Relaxed surfaces of Nb2Sc2AlClC2 (P63/mmc)

Miller indices refer to the conventional cell with roughly a = 3.2 Å, c = 26.2 Å. A slab's termination, or an adsorbate's site, needn't be the most stable one. Unless it was free, the lattice is the bulk crystal's, which may come from another functional.

A (0001) slab (2 Al, 4 C, 2 Cl, 4 Nb and 4 Sc atoms), relaxed in RPBE with the first 11 atoms held:
16
Lattice="3.2571 0 0 -1.6285 2.8207 0 0 0 39.6331" pbc="T T F"
C 1.629 0.94 10.728
Nb 0 0 11.957
Al 0 1.88 14.158
Nb 0 0 16.358
C 1.629 0.94 17.587
Sc 0 1.88 18.768
Cl 0 0 20.865
Sc 1.629 0.94 22.962
C 0 1.88 24.143
Nb 0 0 25.372
Al 1.629 0.94 27.573
Cl 0 0 7.702
Sc 0 1.88 9.447
Nb 0 0 29.788
C 0 1.88 30.986
Sc 1.629 0.94 32.243

A (0001) slab (2 Al, 4 C, 2 Cl, 4 Nb and 4 Sc atoms), relaxed in RPBE with the first 13 atoms held:
16
Lattice="3.2571 0 0 -1.6285 2.8207 0 0 0 39.6331" pbc="T T F"
Sc 1.629 0.94 6.14
C 0 1.88 7.398
Nb 0 0 8.595
Al 1.629 0.94 10.81
Nb 0 0 13.011
C 0 1.88 14.24
Sc 1.629 0.94 15.421
Cl 0 0 17.518
Sc 0 1.88 19.615
C 1.629 0.94 20.796
Nb 0 0 22.025
Al 0 1.88 24.226
Nb 0 0 26.426
C 1.629 0.94 27.604
Sc 0 1.88 28.91
Cl 0 0 30.651

A (0001) slab with H added as an adsorbate (6 Al, 12 C, 6 Cl, 1 H, 12 Nb and 12 Sc atoms), relaxed in RPBE with the first 39 atoms held:
49
Lattice="0 5.6414 0 -4.8856 2.8207 0 0 0 39.6331" pbc="T T F"
Cl 0 0 6.452
Cl -1.629 2.821 6.452
Cl -3.257 5.641 6.452
Sc -3.257 1.88 8.197
Sc 0 1.88 8.197
Sc -1.629 4.701 8.197
C -1.629 0.94 9.478
C -3.257 3.761 9.478
C 0 3.761 9.478
Nb 0 0 10.707
Nb -1.629 2.821 10.707
Nb -3.257 5.641 10.707
Al -3.257 1.88 12.908
Al 0 1.88 12.908
Al -1.629 4.701 12.908
Nb 0 0 15.108
Nb -1.629 2.821 15.108
Nb -3.257 5.641 15.108
C -1.629 0.94 16.337
C -3.257 3.761 16.337
C 0 3.761 16.337
Sc -3.257 1.88 17.518
Sc 0 1.88 17.518
Sc -1.629 4.701 17.518
Cl 0 0 19.615
Cl -1.629 2.821 19.615
Cl -3.257 5.641 19.615
Sc -1.629 0.94 21.712
Sc -3.257 3.761 21.712
Sc 0 3.761 21.712
C -3.257 1.88 22.893
C 0 1.88 22.893
C -1.629 4.701 22.893
Nb 0 0 24.122
Nb -1.629 2.821 24.122
Nb -3.257 5.641 24.122
Al -1.629 0.94 26.323
Al -3.257 3.761 26.323
Al 0 3.761 26.323
Nb 0 0 28.523
Nb -1.628 2.821 28.538
Nb -3.257 5.641 28.538
C -3.249 1.876 29.728
C 0 1.889 29.728
C -1.636 4.697 29.728
Sc -1.576 0.91 31
Sc -3.31 3.73 31
Sc 0 3.822 31
H 0 5.64 32.064

A (0001) slab with H added as an adsorbate (6 Al, 12 C, 6 Cl, 1 H, 12 Nb and 12 Sc atoms), relaxed in RPBE with the first 39 atoms held:
49
Lattice="0 5.6414 0 -4.8856 2.8207 0 0 0 39.6331" pbc="T T F"
Cl 0 0 6.452
Cl -1.629 2.821 6.452
Cl -3.257 5.641 6.452
Sc -3.257 1.88 8.197
Sc 0 1.88 8.197
Sc -1.629 4.701 8.197
C -1.629 0.94 9.478
C -3.257 3.761 9.478
C 0 3.761 9.478
Nb 0 0 10.707
Nb -1.629 2.821 10.707
Nb -3.257 5.641 10.707
Al -3.257 1.88 12.908
Al 0 1.88 12.908
Al -1.629 4.701 12.908
Nb 0 0 15.108
Nb -1.629 2.821 15.108
Nb -3.257 5.641 15.108
C -1.629 0.94 16.337
C -3.257 3.761 16.337
C 0 3.761 16.337
Sc -3.257 1.88 17.518
Sc 0 1.88 17.518
Sc -1.629 4.701 17.518
Cl 0 0 19.615
Cl -1.629 2.821 19.615
Cl -3.257 5.641 19.615
Sc -1.629 0.94 21.712
Sc -3.257 3.761 21.712
Sc 0 3.761 21.712
C -3.257 1.88 22.893
C 0 1.88 22.893
C -1.629 4.701 22.893
Nb 0 0 24.122
Nb -1.629 2.821 24.122
Nb -3.257 5.641 24.122
Al -1.629 0.94 26.323
Al -3.257 3.761 26.323
Al 0 3.761 26.323
Nb -0.016 0.009 28.537
Nb -1.612 2.83 28.537
Nb -3.257 5.622 28.537
C -3.257 1.88 29.653
C 0 1.88 29.756
C -1.629 4.701 29.756
Sc -1.7 0.981 31.013
Sc -3.257 3.679 31.013
Sc -4.814 6.623 31.013
H -3.257 1.88 32.25
